Relaxed structures: Fm-3m YN(100) on R-3m Th3N4(01-15)

7 cells of YN(100) on 2 of Th3N4(01-15), with [01-3] along [2-1-10]; the film is strained by +1.4% and −2.5% in the plane and +0.5% along its normal. The learned potential PET-MAD placed the film on the substrate, for up to three pairs of terminations. DFT then relaxed up to 6 Å on each side of the interface, with the rest of the substrate held and the rest of the film rigid, and the same atoms of each slab alone.

The interface (126 N, 42 Th and 70 Y atoms), relaxed in r2SCAN+rVV10:
238
Lattice="-7.744 0 0 -1.936 -10.6789 0 0 0 57.6" pbc="T T F"
N -7.758 -4.761 7.247
N -3.886 -4.761 7.247
Th -5.824 -3.682 7.798
Th -1.952 -3.682 7.798
Th -7.748 -10.417 8.339
Th -3.876 -10.417 8.339
N -7.744 -1.09 8.277
N -3.872 -1.09 8.277
Th -7.761 -6.687 8.47
Th -3.889 -6.687 8.47
N -5.796 -8.651 8.633
N -1.925 -8.651 8.633
N -5.822 -5.647 9.094
N -1.95 -5.647 9.094
N -5.813 -3.007 9.987
N -1.941 -3.007 9.987
N -7.739 -10.372 10.586
N -3.867 -10.372 10.586
Th -7.752 -1.867 10.584
Th -3.88 -1.867 10.584
Th -5.813 -8.704 10.99
Th -1.941 -8.704 10.99
N -7.748 -7.114 11.22
N -3.876 -7.114 11.22
Th -5.816 -4.991 11.3
Th -1.944 -4.991 11.3
N -7.751 -3.924 11.928
N -3.88 -3.924 11.928
N -7.744 -1.174 12.818
N -3.872 -1.174 12.818
N -5.808 -8.621 13.457
N -1.936 -8.621 13.457
Th -5.808 -0.098 13.469
Th -1.936 -0.098 13.469
Th -7.744 -7.02 13.785
Th -3.872 -7.02 13.785
N -5.808 -5.418 14.113
N -1.936 -5.418 14.113
Th -7.744 -3.262 14.101
Th -3.872 -3.262 14.101
N -5.808 -2.187 14.752
N -1.936 -2.187 14.752
N -7.744 -10.098 15.675
N -3.872 -10.098 15.675
Th -5.808 -9.022 16.326
Th -1.936 -9.022 16.326
N -7.744 -6.866 16.314
N -3.872 -6.866 16.314
Th -5.808 -5.265 16.642
Th -1.936 -5.265 16.642
N -7.744 -3.664 16.971
N -3.872 -3.664 16.971
Th -5.808 -1.508 16.958
Th -1.936 -1.508 16.958
N -7.744 -0.432 17.609
N -3.872 -0.432 17.609
N -5.808 -8.343 18.533
N -1.936 -8.343 18.533
Th -7.744 -7.267 19.184
Th -3.872 -7.267 19.184
N -5.808 -5.111 19.171
N -1.936 -5.111 19.171
Th -7.744 -3.51 19.5
Th -3.872 -3.51 19.5
Th -5.808 -10.431 19.816
Th -1.936 -10.431 19.816
N -5.808 -1.909 19.828
N -1.936 -1.909 19.828
N -7.744 -9.356 20.467
N -3.872 -9.356 20.467
N -7.787 -6.534 21.364
N -3.838 -6.543 21.375
Th -5.82 -5.517 22.016
N -3.894 -3.353 21.99
Th -1.954 -5.471 22.095
N -7.83 -3.359 22.098
Th -1.947 -1.785 22.327
Th -5.785 -1.833 22.359
Th -7.747 -8.664 22.675
Th -3.852 -8.628 22.715
N -3.885 -0.242 22.725
N -7.618 -0.101 22.721
N -5.812 -7.527 23.23
N -1.908 -7.492 23.393
N -5.959 -4.794 24.214
N -2.167 -4.766 24.393
N -1.706 -1.689 24.735
N -5.845 -1.823 24.918
Th -9.568 -10.662 25.042
N -3.879 -9.387 25.049
Th -7.898 -3.665 24.95
Th -4.198 -3.914 25.137
Th -3.719 -0.19 25.086
N -7.501 -9.238 25.161
Th -6.113 -7.073 25.474
Th -2.075 -6.775 25.564
N -4.148 -6.023 26.096
N -7.843 -5.671 26.112
Y -7.423 -5.126 28.303
Y -5.728 -2.005 28.307
N -3.367 -1.21 28.336
N -6.558 -7.373 28.42
Y -4.257 -6.538 28.399
N -4.936 -4.178 28.439
N -8.05 -2.794 28.359
N -8.391 -10.433 28.479
Y -5.969 -9.607 28.463
N -3.556 -8.861 28.538
Y -9.015 -8.181 28.534
N -1.968 -5.889 28.514
Y -2.649 -3.526 28.453
Y -1.031 -0.476 28.453
Y -8.324 -10.438 30.832
N -5.978 -9.652 30.79
Y -3.629 -8.866 30.847
N -8.998 -8.128 30.828
Y -6.636 -7.321 30.827
Y -1.954 -5.828 30.84
N -7.354 -5.071 30.843
Y -5.026 -4.299 30.793
N -2.639 -3.522 30.773
Y -8.028 -2.796 30.803
N -5.704 -2.011 30.811
Y -3.364 -1.258 30.824
N -1.021 -0.512 30.8
N -4.321 -6.573 30.877
N -8.323 -10.408 33.275
Y -5.972 -9.645 33.275
N -3.621 -8.883 33.275
Y -9.014 -8.12 33.275
N -6.663 -7.357 33.275
Y -4.312 -6.594 33.275
N -1.962 -5.831 33.275
Y -7.355 -5.069 33.275
N -5.004 -4.306 33.275
Y -2.653 -3.543 33.275
N -8.046 -2.78 33.275
Y -5.695 -2.018 33.275
N -3.344 -1.255 33.275
Y -0.994 -0.492 33.275
Y -8.323 -10.408 35.73
N -5.972 -9.645 35.73
Y -3.621 -8.883 35.73
N -9.014 -8.12 35.73
Y -6.663 -7.357 35.73
N -4.312 -6.594 35.73
Y -1.962 -5.831 35.73
N -7.355 -5.069 35.73
Y -5.004 -4.306 35.73
N -2.653 -3.543 35.73
Y -8.046 -2.78 35.73
N -5.695 -2.018 35.73
Y -3.344 -1.255 35.73
N -0.994 -0.492 35.73
N -8.323 -10.408 38.185
Y -5.972 -9.645 38.185
N -3.621 -8.883 38.185
Y -9.014 -8.12 38.185
N -6.663 -7.357 38.185
Y -4.312 -6.594 38.185
N -1.962 -5.831 38.185
Y -7.355 -5.069 38.185
N -5.004 -4.306 38.185
Y -2.653 -3.543 38.185
N -8.046 -2.78 38.185
Y -5.695 -2.018 38.185
N -3.344 -1.255 38.185
Y -0.994 -0.492 38.185
Y -8.323 -10.408 40.639
N -5.972 -9.645 40.639
Y -3.621 -8.883 40.639
N -9.014 -8.12 40.639
Y -6.663 -7.357 40.639
N -4.312 -6.594 40.639
Y -1.962 -5.831 40.639
N -7.355 -5.069 40.639
Y -5.004 -4.306 40.639
N -2.653 -3.543 40.639
Y -8.046 -2.78 40.639
N -5.695 -2.018 40.639
Y -3.344 -1.255 40.639
N -0.994 -0.492 40.639
N -8.323 -10.408 43.094
Y -5.972 -9.645 43.094
N -3.621 -8.883 43.094
Y -9.014 -8.12 43.094
N -6.663 -7.357 43.094
Y -4.312 -6.594 43.094
N -1.962 -5.831 43.094
Y -7.355 -5.069 43.094
N -5.004 -4.306 43.094
Y -2.653 -3.543 43.094
N -8.046 -2.78 43.094
Y -5.695 -2.018 43.094
N -3.344 -1.255 43.094
Y -0.994 -0.492 43.094
Y -8.323 -10.408 45.549
N -5.972 -9.645 45.549
Y -3.621 -8.883 45.549
N -9.014 -8.12 45.549
Y -6.663 -7.357 45.549
N -4.312 -6.594 45.549
Y -1.962 -5.831 45.549
N -7.355 -5.069 45.549
Y -5.004 -4.306 45.549
N -2.653 -3.543 45.549
Y -8.046 -2.78 45.549
N -5.695 -2.018 45.549
Y -3.344 -1.255 45.549
N -0.994 -0.492 45.549
N -8.329 -10.407 48.024
Y -5.967 -9.644 48.007
N -3.627 -8.882 48.024
Y -9.009 -8.118 48.007
N -6.669 -7.356 48.024
Y -4.308 -6.593 48.007
N -1.968 -5.831 48.024
Y -7.35 -5.067 48.007
N -5.01 -4.305 48.024
Y -2.648 -3.542 48.007
N -8.052 -2.78 48.024
Y -5.69 -2.016 48.007
N -3.35 -1.254 48.024
Y -0.989 -0.491 48.007
Y -8.323 -10.409 50.398
N -5.975 -9.646 50.357
Y -3.621 -8.883 50.398
N -9.017 -8.12 50.357
Y -6.664 -7.358 50.398
N -4.315 -6.595 50.357
Y -1.962 -5.832 50.398
N -7.358 -5.069 50.357
Y -5.004 -4.306 50.398
N -2.656 -3.543 50.357
Y -8.046 -2.781 50.398
N -5.698 -2.018 50.357
Y -3.345 -1.255 50.398
N -0.997 -0.492 50.357

The strained slab of Fm-3m YN(100) alone (70 N and 70 Y atoms), relaxed in r2SCAN+rVV10:
140
Lattice="-7.744 0 0 -1.936 -10.6789 0 0 0 35.84" pbc="T T F"
Y -5.953 -9.686 6.94
Y -8.996 -8.162 6.94
Y -4.294 -6.635 6.941
Y -7.337 -5.11 6.941
Y -2.635 -3.584 6.94
Y -5.678 -2.059 6.941
Y -0.976 -0.534 6.941
N -8.307 -10.45 6.989
N -3.606 -8.924 6.989
N -6.648 -7.399 6.989
N -1.947 -5.873 6.989
N -4.989 -4.347 6.989
N -8.031 -2.822 6.989
N -3.329 -1.296 6.989
Y -8.304 -10.45 9.333
N -5.955 -9.687 9.314
Y -3.603 -8.924 9.333
N -8.997 -8.161 9.314
Y -6.645 -7.399 9.333
N -4.295 -6.636 9.314
Y -1.944 -5.873 9.333
N -7.338 -5.11 9.314
Y -4.986 -4.347 9.333
N -2.636 -3.584 9.314
Y -8.028 -2.822 9.333
N -5.679 -2.059 9.314
Y -3.326 -1.296 9.333
N -0.977 -0.534 9.314
N -8.305 -10.45 11.785
Y -5.954 -9.687 11.785
N -3.603 -8.924 11.785
Y -8.997 -8.161 11.785
N -6.646 -7.399 11.785
Y -4.295 -6.636 11.785
N -1.944 -5.873 11.785
Y -7.337 -5.11 11.785
N -4.986 -4.347 11.785
Y -2.635 -3.585 11.785
N -8.029 -2.822 11.785
Y -5.678 -2.059 11.785
N -3.327 -1.296 11.785
Y -0.976 -0.533 11.785
Y -8.305 -10.45 14.24
N -5.954 -9.687 14.24
Y -3.603 -8.924 14.24
N -8.997 -8.161 14.24
Y -6.646 -7.399 14.24
N -4.295 -6.636 14.24
Y -1.944 -5.873 14.24
N -7.337 -5.11 14.24
Y -4.986 -4.347 14.24
N -2.635 -3.585 14.24
Y -8.029 -2.822 14.24
N -5.678 -2.059 14.24
Y -3.327 -1.296 14.24
N -0.976 -0.533 14.24
N -8.305 -10.45 16.695
Y -5.954 -9.687 16.695
N -3.603 -8.924 16.695
Y -8.997 -8.161 16.695
N -6.646 -7.399 16.695
Y -4.295 -6.636 16.695
N -1.944 -5.873 16.695
Y -7.337 -5.11 16.695
N -4.986 -4.347 16.695
Y -2.635 -3.585 16.695
N -8.029 -2.822 16.695
Y -5.678 -2.059 16.695
N -3.327 -1.296 16.695
Y -0.976 -0.533 16.695
Y -8.305 -10.45 19.149
N -5.954 -9.687 19.149
Y -3.603 -8.924 19.149
N -8.997 -8.161 19.149
Y -6.646 -7.399 19.149
N -4.295 -6.636 19.149
Y -1.944 -5.873 19.149
N -7.337 -5.11 19.149
Y -4.986 -4.347 19.149
N -2.635 -3.585 19.149
Y -8.029 -2.822 19.149
N -5.678 -2.059 19.149
Y -3.327 -1.296 19.149
N -0.976 -0.533 19.149
N -8.305 -10.45 21.604
Y -5.954 -9.687 21.604
N -3.603 -8.924 21.604
Y -8.997 -8.161 21.604
N -6.646 -7.399 21.604
Y -4.295 -6.636 21.604
N -1.944 -5.873 21.604
Y -7.337 -5.11 21.604
N -4.986 -4.347 21.604
Y -2.635 -3.585 21.604
N -8.029 -2.822 21.604
Y -5.678 -2.059 21.604
N -3.327 -1.296 21.604
Y -0.976 -0.533 21.604
Y -8.305 -10.45 24.059
N -5.954 -9.687 24.059
Y -3.603 -8.924 24.059
N -8.997 -8.161 24.059
Y -6.646 -7.399 24.059
N -4.295 -6.636 24.059
Y -1.944 -5.873 24.059
N -7.337 -5.11 24.059
Y -4.986 -4.347 24.059
N -2.635 -3.585 24.059
Y -8.029 -2.822 24.059
N -5.678 -2.059 24.059
Y -3.327 -1.296 24.059
N -0.976 -0.533 24.059
N -8.311 -10.449 26.534
Y -5.949 -9.685 26.517
N -3.609 -8.923 26.534
Y -8.992 -8.16 26.517
N -6.652 -7.398 26.534
Y -4.29 -6.634 26.517
N -1.95 -5.872 26.534
Y -7.332 -5.109 26.517
N -4.992 -4.347 26.534
Y -2.631 -3.583 26.517
N -8.035 -2.821 26.534
Y -5.673 -2.058 26.517
N -3.333 -1.296 26.534
Y -0.971 -0.532 26.517
Y -8.306 -10.45 28.908
N -5.957 -9.687 28.867
Y -3.604 -8.925 28.908
N -8.999 -8.162 28.867
Y -6.646 -7.399 28.908
N -4.298 -6.636 28.867
Y -1.944 -5.873 28.908
N -7.34 -5.11 28.867
Y -4.987 -4.348 28.908
N -2.638 -3.585 28.867
Y -8.029 -2.822 28.908
N -5.681 -2.059 28.867
Y -3.327 -1.297 28.908
N -0.979 -0.534 28.867
